Relaxed structures from a DFT study of these cases:
- MoCl5 adsorbed on a full inhibitor layer of butylphosphonic acid (bound by BuPO3H2 → PC4H10O3* + ½ H2; 5.9 per nm²) on bare Mo(110)
- the reaction [C4H9O3P]H* + MoCl5 → [C4H9O3P]MoCl4* + HCl at a full inhibitor layer of butylphosphonic acid (bound by BuPO3H2 → PC4H10O3* + ½ H2; 5.9 per nm²) on bare Mo(110)
- the reaction MoCl5 → MoCl4* + Cl* at a full inhibitor layer of butylphosphonic acid (bound by BuPO3H2 → PC4H10O3* + ½ H2; 5.9 per nm²) on bare Mo(110)
- MoCl5 adsorbed on a full inhibitor layer of butylphosphonic acid (bound by BuPO3H2 → PC4H10O3* + ½ H2; 5.9 per nm²), less one molecule per cell, on bare Mo(110)
- the reaction MoCl5 → MoCl4* + Cl* at a full inhibitor layer of butylphosphonic acid (bound by BuPO3H2 → PC4H10O3* + ½ H2; 5.9 per nm²), less one molecule per cell, on bare Mo(110)
- the reaction [C4H9O3P]H* + MoCl5 → [C4H9O3P]MoCl4* + HCl at a full inhibitor layer of butylphosphonic acid (bound by BuPO3H2 → PC4H10O3* + ½ H2; 5.9 per nm²), less one molecule per cell, on bare Mo(110)

They can include metastable forms and reference structures, such as a clean host or a free molecule. Learned potentials proposed many of the starting structures, and made any amorphous part.

A slab (C36Cl5H90Mo89O27P9, net moment 1.7 μB), relaxed in r2SCAN+rVV10 with the first 44 atoms held:
256
Lattice="12.9631 0 0 -6.1003 11.8623 0 0 0 32.5" pbc="T T F"
Mo 6.482 0 6
Mo 9.15 0.539 6
Mo 11.819 1.078 6
Mo 1.525 1.618 6
Mo 4.194 2.157 6
Mo 6.863 2.696 6
Mo 9.532 3.235 6
Mo -0.762 3.774 6
Mo 1.906 4.314 6
Mo 4.575 4.853 6
Mo 7.244 5.392 6
Mo -3.05 5.931 6
Mo -0.381 6.47 6
Mo 2.288 7.01 6
Mo 4.957 7.549 6
Mo 7.625 8.088 6
Mo -2.669 8.627 6
Mo 0 9.166 6
Mo 2.669 9.706 6
Mo 5.338 10.245 6
Mo -4.957 10.784 6
Mo -2.288 11.323 6
Mo 0 0 8.223
Mo 2.669 0.539 8.223
Mo 5.338 1.078 8.223
Mo 8.007 1.618 8.223
Mo 10.676 2.157 8.223
Mo 0.381 2.696 8.223
Mo 3.05 3.235 8.223
Mo 5.719 3.774 8.223
Mo 8.388 4.314 8.223
Mo -1.906 4.853 8.223
Mo 0.763 5.392 8.223
Mo 3.431 5.931 8.223
Mo 6.1 6.47 8.223
Mo 8.769 7.01 8.223
Mo -1.525 7.549 8.223
Mo 1.144 8.088 8.223
Mo 3.813 8.627 8.223
Mo 6.482 9.166 8.223
Mo -3.813 9.706 8.223
Mo -1.144 10.245 8.223
Mo 1.525 10.784 8.223
Mo 4.194 11.323 8.223
Mo 6.491 0.003 10.446
Mo 11.817 1.086 10.439
Mo 9.528 3.235 10.447
Mo 7.244 5.38 10.444
Mo -0.398 6.467 10.438
Mo 2.283 6.985 10.445
Mo 7.627 8.098 10.443
Mo -2.672 8.621 10.442
Mo 2.669 9.719 10.431
Mo 5.346 10.251 10.433
Mo -2.291 11.343 10.422
Mo 9.143 0.533 10.481
Mo 1.538 1.631 10.464
Mo 4.206 2.169 10.478
Mo 6.86 2.695 10.462
Mo -0.762 3.772 10.457
Mo 1.91 4.314 10.495
Mo 4.559 4.847 10.479
Mo -3.045 5.933 10.478
Mo 4.964 7.546 10.452
Mo -0.001 9.159 10.452
Mo -4.963 10.779 10.461
Mo 6.093 6.488 12.549
Mo 1.114 8.066 12.519
Mo 3.847 8.644 12.488
Mo -1.133 10.251 12.499
Mo 2.656 0.582 12.59
Mo 5.35 1.059 12.619
Mo 8.029 1.553 12.595
Mo 10.683 2.181 12.612
Mo 0.362 2.662 12.639
Mo 5.751 3.793 12.644
Mo -1.947 4.917 12.589
Mo 0.73 5.402 12.606
Mo 8.763 7.031 12.578
Mo -3.811 9.724 12.582
Mo 4.191 11.318 12.612
Mo -6.07 11.834 12.554
Mo 3.043 3.254 12.711
Mo 8.395 4.252 12.654
Mo 3.447 5.934 12.712
Mo 6.473 9.16 12.723
Mo 1.526 10.728 12.722
Mo -1.501 7.567 12.752
O -1.168 9.108 14.382
O 6.741 10.583 14.439
O 7.834 0.182 14.482
O 2.859 1.556 14.547
O 3.74 7.684 14.475
O 6.21 7.756 14.494
O 1.31 9.181 14.492
O 3.129 4.733 14.594
O -1.834 6.323 14.601
O 10.765 2.417 14.715
O 0.679 5.208 14.741
O 8.699 6.836 14.737
O 5.259 0.963 14.798
O 0.285 2.315 14.824
O 8.353 3.836 14.769
O 5.847 3.881 14.775
O -3.789 10.092 14.767
O 4.12 11.469 14.821
P 0.023 9.34 15.339
H 0.996 0.95 15.399
H 2.641 7.207 15.389
P 4.971 7.983 15.378
H 4.679 10.225 15.357
H -0.265 11.562 15.362
P 8.945 0.081 15.547
H -0.458 4.706 15.506
P 1.988 5.169 15.537
H 7.631 6.202 15.469
P -2.964 6.769 15.548
H -3.014 8.934 15.532
P -5.067 10.59 15.459
P 4.006 1.422 15.567
H 9.562 2.111 15.551
P -0.984 2.631 15.622
H 4.764 3.403 15.615
P 7.115 4.114 15.615
O 4.887 9.412 15.942
O 1.138 0.174 16.014
O -0.086 10.752 15.953
O -1.004 4.099 16.115
O 7.114 5.586 16.097
O 2.236 6.603 16.083
O -2.747 8.189 16.148
O 9.073 1.49 16.182
O 4.233 2.796 16.242
H -0.331 7.341 16.582
H 4.683 6.027 16.691
H 7.384 8.641 16.711
H -2.663 11.267 16.749
H 1.541 3.235 16.848
H 9.605 4.794 16.819
C 0.04 8.337 16.832
H 2.276 9.965 16.799
H 11.541 0.698 16.935
H 6.709 2.187 16.941
C 4.974 7.056 16.905
C 3.807 0.391 17.026
C 7.722 9.646 16.974
C 2.647 10.959 17.04
C 1.895 4.244 17.065
C 9.937 5.804 17.058
H 1.091 8.191 17.082
C 11.901 1.706 17.156
C 7.046 3.203 17.158
H 6.013 7 17.223
H 4.846 0.236 17.334
H -4.205 9.511 17.302
H 3.69 10.805 17.341
H 2.935 4.127 17.377
H -1.98 5.695 17.354
H -0.022 1.584 17.47
H 8.081 3.106 17.493
H 3.132 7.881 17.729
H -1.699 9.233 17.792
H 0.064 5.042 17.925
H 5.884 10.369 17.871
H 2.013 1.167 17.975
H 10.085 2.535 18.014
H 5.198 4.031 17.954
H 8.109 6.566 17.951
C 4.151 7.656 18.043
C -0.681 8.944 18.047
H 0.851 11.721 17.99
C 6.936 10.244 18.138
C 3.062 0.988 18.219
C 1.111 4.909 18.202
C 9.156 6.419 18.222
C 1.912 11.592 18.222
C 11.12 2.347 18.305
C 6.221 3.837 18.281
H -0.167 9.857 18.349
H 8.413 0.73 18.409
H 1.517 5.905 18.389
H 4.595 8.602 18.361
H -5.639 11.24 18.366
H 3.499 1.957 18.475
H -1.403 3.318 18.55
H -3.401 7.406 18.455
H 6.651 4.804 18.552
H 3.782 5.706 18.855
H -1.162 7.026 18.895
H 6.713 8.349 19.141
H 5.795 1.945 19.207
H 8.89 4.523 19.211
C 4.11 6.688 19.213
C -0.71 7.97 19.218
H -3.373 10.946 19.163
H 10.742 0.461 19.262
H 0.863 3.053 19.263
H 1.747 9.719 19.288
C 3.154 0.059 19.425
C 7.056 9.363 19.378
C 11.143 1.444 19.533
C 6.19 2.925 19.504
C 1.197 4.076 19.478
C 9.236 5.533 19.462
H 0.313 7.721 19.515
C 2.072 10.747 19.485
H 5.12 6.539 19.614
H 8.116 9.259 19.64
H 3.137 10.673 19.738
H -1.89 11.732 19.65
H 12.184 1.267 19.828
H 7.218 2.74 19.836
H 2.247 3.987 19.781
H -2.676 5.421 19.755
H 2.183 7.362 19.928
H -2.489 8.783 20.161
C 3.187 7.166 20.31
H 5.213 9.987 20.342
H 9.327 2.206 20.434
H 4.333 3.658 20.358
H -0.669 4.749 20.35
H 7.376 6.19 20.372
C -1.461 8.515 20.423
H 0.242 11.396 20.449
H 1.399 0.808 20.454
C 0.385 4.655 20.627
C 8.432 6.079 20.632
C 6.28 9.904 20.566
C 2.457 0.62 20.655
C 10.367 2.013 20.71
C 5.371 3.488 20.656
C 1.311 11.314 20.673
H 3.545 8.099 20.752
H -0.974 9.408 20.82
H 7.77 0.45 20.929
H 0.743 5.643 20.918
H 8.795 7.061 20.941
H 6.632 10.898 20.851
H 2.905 1.565 20.967
H 5.765 4.443 21.009
H 10.799 2.956 21.05
H 3.09 6.408 21.089
H -1.497 7.781 21.23
H 6.367 9.256 21.437
H 5.36 2.808 21.509
H 0.448 4.023 21.514
H 8.487 5.419 21.499
H -3.586 11.791 21.497
H 10.364 1.321 21.554
H 1.431 10.681 21.552
Cl 5.437 6.969 22.779
Cl 1.244 7.933 22.81
Cl 3.862 9.792 23.188
Cl 2.838 5.199 23.565
Mo 3.359 7.508 23.612
Cl 3.413 7.683 25.819

A slab (C36Cl5H90Mo89O27P9, net moment 1.7 μB), relaxed in r2SCAN+rVV10 with the first 44 atoms held:
256
Lattice="12.9631 0 0 -6.1003 11.8623 0 0 0 32.5" pbc="T T F"
Mo 6.482 0 6
Mo 9.15 0.539 6
Mo 11.819 1.078 6
Mo 1.525 1.618 6
Mo 4.194 2.157 6
Mo 6.863 2.696 6
Mo 9.532 3.235 6
Mo -0.762 3.774 6
Mo 1.906 4.314 6
Mo 4.575 4.853 6
Mo 7.244 5.392 6
Mo -3.05 5.931 6
Mo -0.381 6.47 6
Mo 2.288 7.01 6
Mo 4.957 7.549 6
Mo 7.625 8.088 6
Mo -2.669 8.627 6
Mo 0 9.166 6
Mo 2.669 9.706 6
Mo 5.338 10.245 6
Mo -4.957 10.784 6
Mo -2.288 11.323 6
Mo 0 0 8.223
Mo 2.669 0.539 8.223
Mo 5.338 1.078 8.223
Mo 8.007 1.618 8.223
Mo 10.676 2.157 8.223
Mo 0.381 2.696 8.223
Mo 3.05 3.235 8.223
Mo 5.719 3.774 8.223
Mo 8.388 4.314 8.223
Mo -1.906 4.853 8.223
Mo 0.763 5.392 8.223
Mo 3.431 5.931 8.223
Mo 6.1 6.47 8.223
Mo 8.769 7.01 8.223
Mo -1.525 7.549 8.223
Mo 1.144 8.088 8.223
Mo 3.813 8.627 8.223
Mo 6.482 9.166 8.223
Mo -3.813 9.706 8.223
Mo -1.144 10.245 8.223
Mo 1.525 10.784 8.223
Mo 4.194 11.323 8.223
Mo 1.524 1.622 10.448
Mo -0.764 3.771 10.45
Mo 4.558 4.849 10.442
Mo 7.244 5.373 10.436
Mo 2.281 7.001 10.445
Mo 7.633 8.096 10.441
Mo -2.667 8.626 10.449
Mo 2.665 9.725 10.42
Mo 5.352 10.249 10.439
Mo -2.29 11.332 10.438
Mo 6.495 0.014 10.464
Mo 9.163 0.548 10.474
Mo 11.822 1.081 10.454
Mo 4.193 2.155 10.455
Mo 6.854 2.689 10.476
Mo 9.52 3.229 10.468
Mo 1.91 4.316 10.478
Mo -3.038 5.937 10.465
Mo -0.383 6.479 10.454
Mo 4.959 7.542 10.451
Mo -0.01 9.159 10.462
Mo -4.961 10.78 10.477
Mo 6.095 6.448 12.519
Mo 3.827 8.64 12.485
Mo 2.675 0.573 12.618
Mo 5.323 1.049 12.635
Mo 10.71 2.169 12.626
Mo 3.01 3.305 12.6
Mo 5.682 3.779 12.603
Mo 8.411 4.264 12.606
Mo -1.944 4.896 12.587
Mo 0.745 5.415 12.588
Mo 8.783 7.009 12.561
Mo 1.144 8.109 12.586
Mo -3.808 9.703 12.608
Mo -1.107 10.224 12.556
Mo 1.519 10.823 12.588
Mo 4.212 11.311 12.612
Mo -6.068 11.803 12.585
Mo 8.003 1.617 12.709
Mo 0.387 2.649 12.653
Mo 3.445 5.951 12.739
Mo -1.527 7.551 12.745
Mo 6.476 9.123 12.718
O 3.773 7.494 14.356
O 6.241 7.631 14.436
O -1.195 9.008 14.445
O 6.705 10.455 14.463
O 1.738 11.851 14.528
O 8.147 3.226 14.564
O 3.102 4.693 14.586
O -1.827 6.238 14.577
O 2.783 0.898 14.727
O 10.812 2.309 14.745
O 5.695 3.697 14.745
O 0.677 5.255 14.739
O 8.68 6.582 14.708
O 5.265 0.738 14.814
O 0.351 2.322 14.775
O 1.225 8.519 14.774
O -3.867 9.883 14.817
O 4.134 11.262 14.793
P 4.966 7.761 15.3
H 4.672 9.989 15.336
H 7.729 5.775 15.389
H -0.122 11.25 15.389
H 1.597 0.532 15.538
H 4.591 3.148 15.517
P 7.023 3.686 15.516
H -0.441 4.666 15.485
P 1.98 5.149 15.541
P -2.982 6.609 15.529
H 1.977 7.314 15.539
H -3.14 8.785 15.527
P -0.046 9.026 15.478
P -5.145 10.364 15.529
P 4.011 1.08 15.625
H 9.72 1.854 15.581
P -0.902 2.571 15.605
P 2.879 11.728 15.559
O 4.838 9.167 15.917
O 7.287 5.115 16.037
O 0.041 10.483 16.01
O 4.045 2.542 16.13
O -0.965 4.042 16.094
O 2.229 6.561 16.149
O -2.836 8.027 16.134
O 9.193 1.251 16.213
O -5.019 11.777 16.154
H 4.648 5.758 16.526
H 6.582 1.76 16.845
H 1.589 3.163 16.792
H 9.648 4.604 16.777
C 5.027 6.752 16.773
H -0.497 7.107 16.82
H 7.22 8.388 16.757
H 2.332 9.724 16.78
H 11.673 0.628 16.904
H -2.546 11.005 16.932
C 1.915 4.173 17.041
C 9.943 5.624 17.027
H 6.081 6.606 17.006
C -0.158 8.123 17.034
C 7.599 9.377 17.011
C 2.695 10.718 17.035
C 12.005 1.642 17.136
C 6.938 2.771 17.052
C 3.922 0.147 17.154
H 2.961 4.065 17.337
H -1.979 5.551 17.348
H 0.893 8.006 17.317
H -4.327 9.21 17.321
H 3.739 10.575 17.332
H 7.976 2.656 17.367
H 4.96 0.018 17.471
H 0.08 1.543 17.46
H 3.311 7.694 17.711
H 5.113 3.603 17.898
H 0.08 4.899 17.947
H 8.077 6.347 17.888
H 2.104 0.977 18.005
H 10.161 2.449 17.964
C 4.313 7.365 17.98
H -1.936 8.944 17.978
H 5.802 10.124 17.972
H 0.903 11.478 17.996
C 6.153 3.439 18.186
C 1.132 4.778 18.209
C 9.117 6.192 18.183
C -0.893 8.745 18.222
C 6.866 10.011 18.192
C 1.96 11.329 18.227
C 3.141 0.798 18.298
C 11.188 2.252 18.278
H 4.849 8.257 18.306
H 8.477 0.454 18.445
H 6.581 4.422 18.395
H 1.518 5.776 18.426
H 7.258 11.017 18.366
H 3.576 1.774 18.529
H -3.451 7.17 18.47
H -0.436 9.707 18.467
H -1.345 3.214 18.564
H 3.838 5.422 18.761
H 8.795 4.266 19.084
C 4.215 6.381 19.132
H 10.774 0.34 19.169
H 5.817 1.581 19.217
H 0.931 2.886 19.215
H -1.214 6.839 19.167
H 1.719 9.439 19.237
H 6.738 8.147 19.277
H -3.352 10.796 19.29
C 6.198 2.583 19.449
C 9.166 5.253 19.385
C -0.822 7.826 19.439
C 11.177 1.312 19.479
C 1.245 3.908 19.458
H 5.21 6.172 19.541
C 7.056 9.181 19.458
C 2.097 10.443 19.462
C -2.93 11.777 19.54
H 7.244 2.436 19.743
H 10.212 5.098 19.676
H 0.225 7.662 19.718
H 8.129 9.12 19.682
H 3.161 10.311 19.696
H 12.21 1.119 19.789
H 2.299 3.834 19.752
H 2.315 7.143 19.836
H -1.887 11.59 19.821
C 3.305 6.895 20.226
H 4.368 3.335 20.345
H 7.32 5.919 20.313
H 9.345 2.047 20.374
H -0.627 4.527 20.358
H -2.631 8.55 20.396
H 1.372 0.702 20.46
H 5.233 9.789 20.463
H 0.311 11.142 20.473
C 5.417 3.18 20.61
C 0.43 4.439 20.627
C 8.37 5.767 20.573
C -1.58 8.368 20.641
C 2.419 0.519 20.716
C 10.381 1.848 20.659
H 3.704 7.805 20.681
C 6.309 9.751 20.651
C 1.378 11.008 20.677
H 5.817 4.149 20.915
H 0.776 5.425 20.943
H 8.758 6.724 20.928
H 6.639 10.767 20.877
H 7.885 0.121 20.954
H 2.856 1.473 21.02
H 10.806 2.782 21.031
H 3.167 6.138 20.999
H -1.15 9.31 20.986
H 8.401 5.067 21.41
H 10.368 1.133 21.484
H 5.441 2.529 21.485
H 0.508 3.784 21.495
H -1.544 7.669 21.477
H 6.448 9.144 21.545
H 1.483 10.348 21.539
H -3.665 11.717 21.581
Cl 5.522 6.686 22.733
Cl 1.334 7.598 22.763
Cl 3.913 9.462 23.285
Cl 2.946 4.845 23.422
Mo 3.438 7.158 23.585
Cl 3.465 7.219 25.799

A slab (C32Cl5H80Mo89O24P8, net moment 1.8 μB), relaxed in r2SCAN+rVV10 with the first 44 atoms held:
238
Lattice="12.9631 0 0 -6.1003 11.8623 0 0 0 32.5" pbc="T T F"
Mo 6.482 0 6
Mo 9.15 0.539 6
Mo 11.819 1.078 6
Mo 1.525 1.618 6
Mo 4.194 2.157 6
Mo 6.863 2.696 6
Mo 9.532 3.235 6
Mo -0.762 3.774 6
Mo 1.906 4.314 6
Mo 4.575 4.853 6
Mo 7.244 5.392 6
Mo -3.05 5.931 6
Mo -0.381 6.47 6
Mo 2.288 7.01 6
Mo 4.957 7.549 6
Mo 7.625 8.088 6
Mo -2.669 8.627 6
Mo 0 9.166 6
Mo 2.669 9.706 6
Mo 5.338 10.245 6
Mo -4.957 10.784 6
Mo -2.288 11.323 6
Mo 0 0 8.223
Mo 2.669 0.539 8.223
Mo 5.338 1.078 8.223
Mo 8.007 1.618 8.223
Mo 10.676 2.157 8.223
Mo 0.381 2.696 8.223
Mo 3.05 3.235 8.223
Mo 5.719 3.774 8.223
Mo 8.388 4.314 8.223
Mo -1.906 4.853 8.223
Mo 0.763 5.392 8.223
Mo 3.431 5.931 8.223
Mo 6.1 6.47 8.223
Mo 8.769 7.01 8.223
Mo -1.525 7.549 8.223
Mo 1.144 8.088 8.223
Mo 3.813 8.627 8.223
Mo 6.482 9.166 8.223
Mo -3.813 9.706 8.223
Mo -1.144 10.245 8.223
Mo 1.525 10.784 8.223
Mo 4.194 11.323 8.223
Mo -0.759 3.767 10.449
Mo 4.567 4.865 10.421
Mo 7.243 5.379 10.435
Mo 2.286 7.01 10.436
Mo 4.952 7.55 10.445
Mo 7.633 8.093 10.431
Mo -2.664 8.62 10.441
Mo 5.348 10.245 10.441
Mo -2.285 11.327 10.441
Mo 6.492 0.011 10.494
Mo 9.154 0.531 10.505
Mo 11.815 1.079 10.464
Mo 1.525 1.612 10.454
Mo 4.198 2.15 10.453
Mo 6.881 2.702 10.486
Mo 9.523 3.227 10.487
Mo 1.896 4.314 10.465
Mo 9.918 5.914 10.459
Mo -0.393 6.473 10.451
Mo -0.002 9.165 10.475
Mo 2.667 9.721 10.467
Mo -4.954 10.795 10.455
Mo 5.721 3.827 12.509
Mo 8.788 6.982 12.488
Mo -1.146 10.281 12.548
Mo 2.729 0.603 12.599
Mo 5.258 1.123 12.639
Mo 0.425 2.658 12.635
Mo 2.993 3.309 12.58
Mo -1.904 4.877 12.585
Mo 0.73 5.434 12.617
Mo 3.479 5.917 12.588
Mo 6.022 6.458 12.571
Mo 1.144 8.087 12.565
Mo 3.805 8.612 12.597
Mo 6.562 9.103 12.559
Mo -3.868 9.708 12.612
Mo 4.265 11.286 12.64
Mo 6.871 11.791 12.641
Mo 8.078 1.563 12.69
Mo 10.745 2.189 12.676
Mo 8.372 4.313 12.733
Mo -1.585 7.551 12.741
Mo 1.46 10.786 12.757
O 5.538 2.598 14.369
O 6.4 7.815 14.382
O -1.367 8.978 14.392
O 8.036 2.972 14.529
O 3.273 4.832 14.508
O 8.478 5.863 14.456
O 1.126 9.173 14.537
O 7.899 0.094 14.592
O -1.996 6.113 14.573
O 4.221 11.336 14.738
O 0.58 2.439 14.811
O 11.011 2.386 14.843
O 0.84 5.42 14.808
O 3.997 8.439 14.799
O -3.874 9.938 14.772
O 2.483 0.614 14.904
O -5.898 11.513 14.901
H 1.858 1.405 14.961
H 7.047 5.172 15.244
H -0.449 11.366 15.157
P 6.694 3.051 15.285
P -0.187 9.273 15.334
P 9.667 6.224 15.392
H 3.016 7.478 15.393
P 5.379 8.278 15.448
H -3.593 8.45 15.421
P -4.486 11.19 15.382
P 2.217 5.38 15.491
H 6.015 10.392 15.506
H -0.202 4.727 15.611
P 3.001 11.741 15.553
H 9.902 1.827 15.729
P -0.682 2.632 15.668
O 6.474 4.54 15.744
O -0.416 10.728 15.91
O 2.556 6.809 15.999
O -3.515 7.643 16.001
O 5.855 9.607 16.097
O -0.697 4.085 16.225
O 9.356 1.216 16.318
H -0.461 7.23 16.389
H 6.694 1.07 16.512
H 9.54 4.157 16.491
H 5.017 6.208 16.533
H 2.399 9.649 16.499
C 6.588 2.119 16.786
H 4.435 2.348 16.761
H 1.867 3.446 16.834
C 9.674 5.184 16.846
C 5.413 7.176 16.844
C -0.189 8.222 16.77
H 11.998 0.617 16.869
C 2.773 10.589 16.905
C 2.243 4.454 17.023
H 6.481 7.03 17.042
C -0.653 1.626 17.148
H 0.848 8.135 17.103
C -4.186 11.153 17.147
H -2.269 5.226 17.23
H 3.812 10.392 17.2
H -3.124 10.874 17.2
H 3.306 4.351 17.268
H 0.399 1.567 17.443
H 7.433 2.37 17.429
H 1.877 0.326 17.493
C 5.251 2.344 17.493
H -2.127 8.751 17.592
H 7.663 5.367 17.657
H 8.003 9.223 17.738
H 0.462 5.317 17.892
H 3.667 7.897 17.899
C -1.095 8.644 17.933
H 0.936 11.203 17.876
H 4.924 0.291 18.001
H 10.475 2.354 18.038
H 5.254 3.325 17.981
C 8.696 5.52 17.978
H 6.895 10.551 18.012
C 4.719 7.688 18.108
C -5.016 10.265 18.071
C 1.988 11.063 18.129
C 1.498 5.131 18.181
C 11.501 2.144 18.339
H 8.798 6.575 18.253
H -0.776 9.618 18.317
H 1.952 6.108 18.375
H 5.179 8.631 18.42
H 8.467 0.175 18.454
C 4.994 1.253 18.521
H -1.278 6.623 18.628
H 2.868 1.676 18.679
H -1.033 3.086 18.692
H 8.926 3.591 18.895
H 4.408 5.716 18.914
C -1.024 7.605 19.047
H 1.762 9.085 18.951
H 11.058 0.183 19.096
H 5.846 1.178 19.205
H 1.189 3.278 19.239
C 8.98 4.643 19.196
C 4.823 6.678 19.244
C 3.739 1.515 19.322
C 2.102 10.074 19.285
H 0.014 7.521 19.385
C 11.493 1.121 19.47
C 1.521 4.299 19.459
H 10.016 4.807 19.519
H 5.88 6.494 19.458
H 3.158 9.95 19.55
C -4.543 10.387 19.513
H -3.485 10.116 19.583
H -0.437 0.89 19.756
H 2.548 4.207 19.825
H -4.601 11.431 19.833
H 3.848 2.417 19.928
H -2.978 7.903 19.939
H 3.514 0.674 19.979
H 7.002 4.625 20.097
C -1.926 7.9 20.234
H 7.605 8.478 20.16
H -0.391 4.955 20.252
H 3.051 7.309 20.323
H 0.246 10.634 20.284
C 8.031 4.883 20.359
H 9.673 1.789 20.452
C 4.115 7.135 20.51
C 7.596 9.532 20.461
H 6.553 9.861 20.473
C 1.309 10.51 20.508
C 0.656 4.885 20.564
C 10.723 1.6 20.692
H 8.047 5.928 20.678
H -1.705 8.871 20.681
H 0.991 5.888 20.839
H 4.542 8.069 20.881
H 1.666 11.469 20.889
H -1.803 7.145 21.012
H 11.151 2.526 21.082
H 8.303 4.272 21.221
H 4.194 6.387 21.299
H 1.389 9.783 21.318
H 10.755 0.862 21.494
H 0.713 4.266 21.458
H 7.982 9.599 21.478
Cl 1.538 1.509 21.878
Cl 5.829 1.763 21.941
Cl -2.283 11.094 22.404
Cl 3.547 3.962 22.613
Mo 3.68 1.592 22.735
Cl 3.657 1.488 24.951
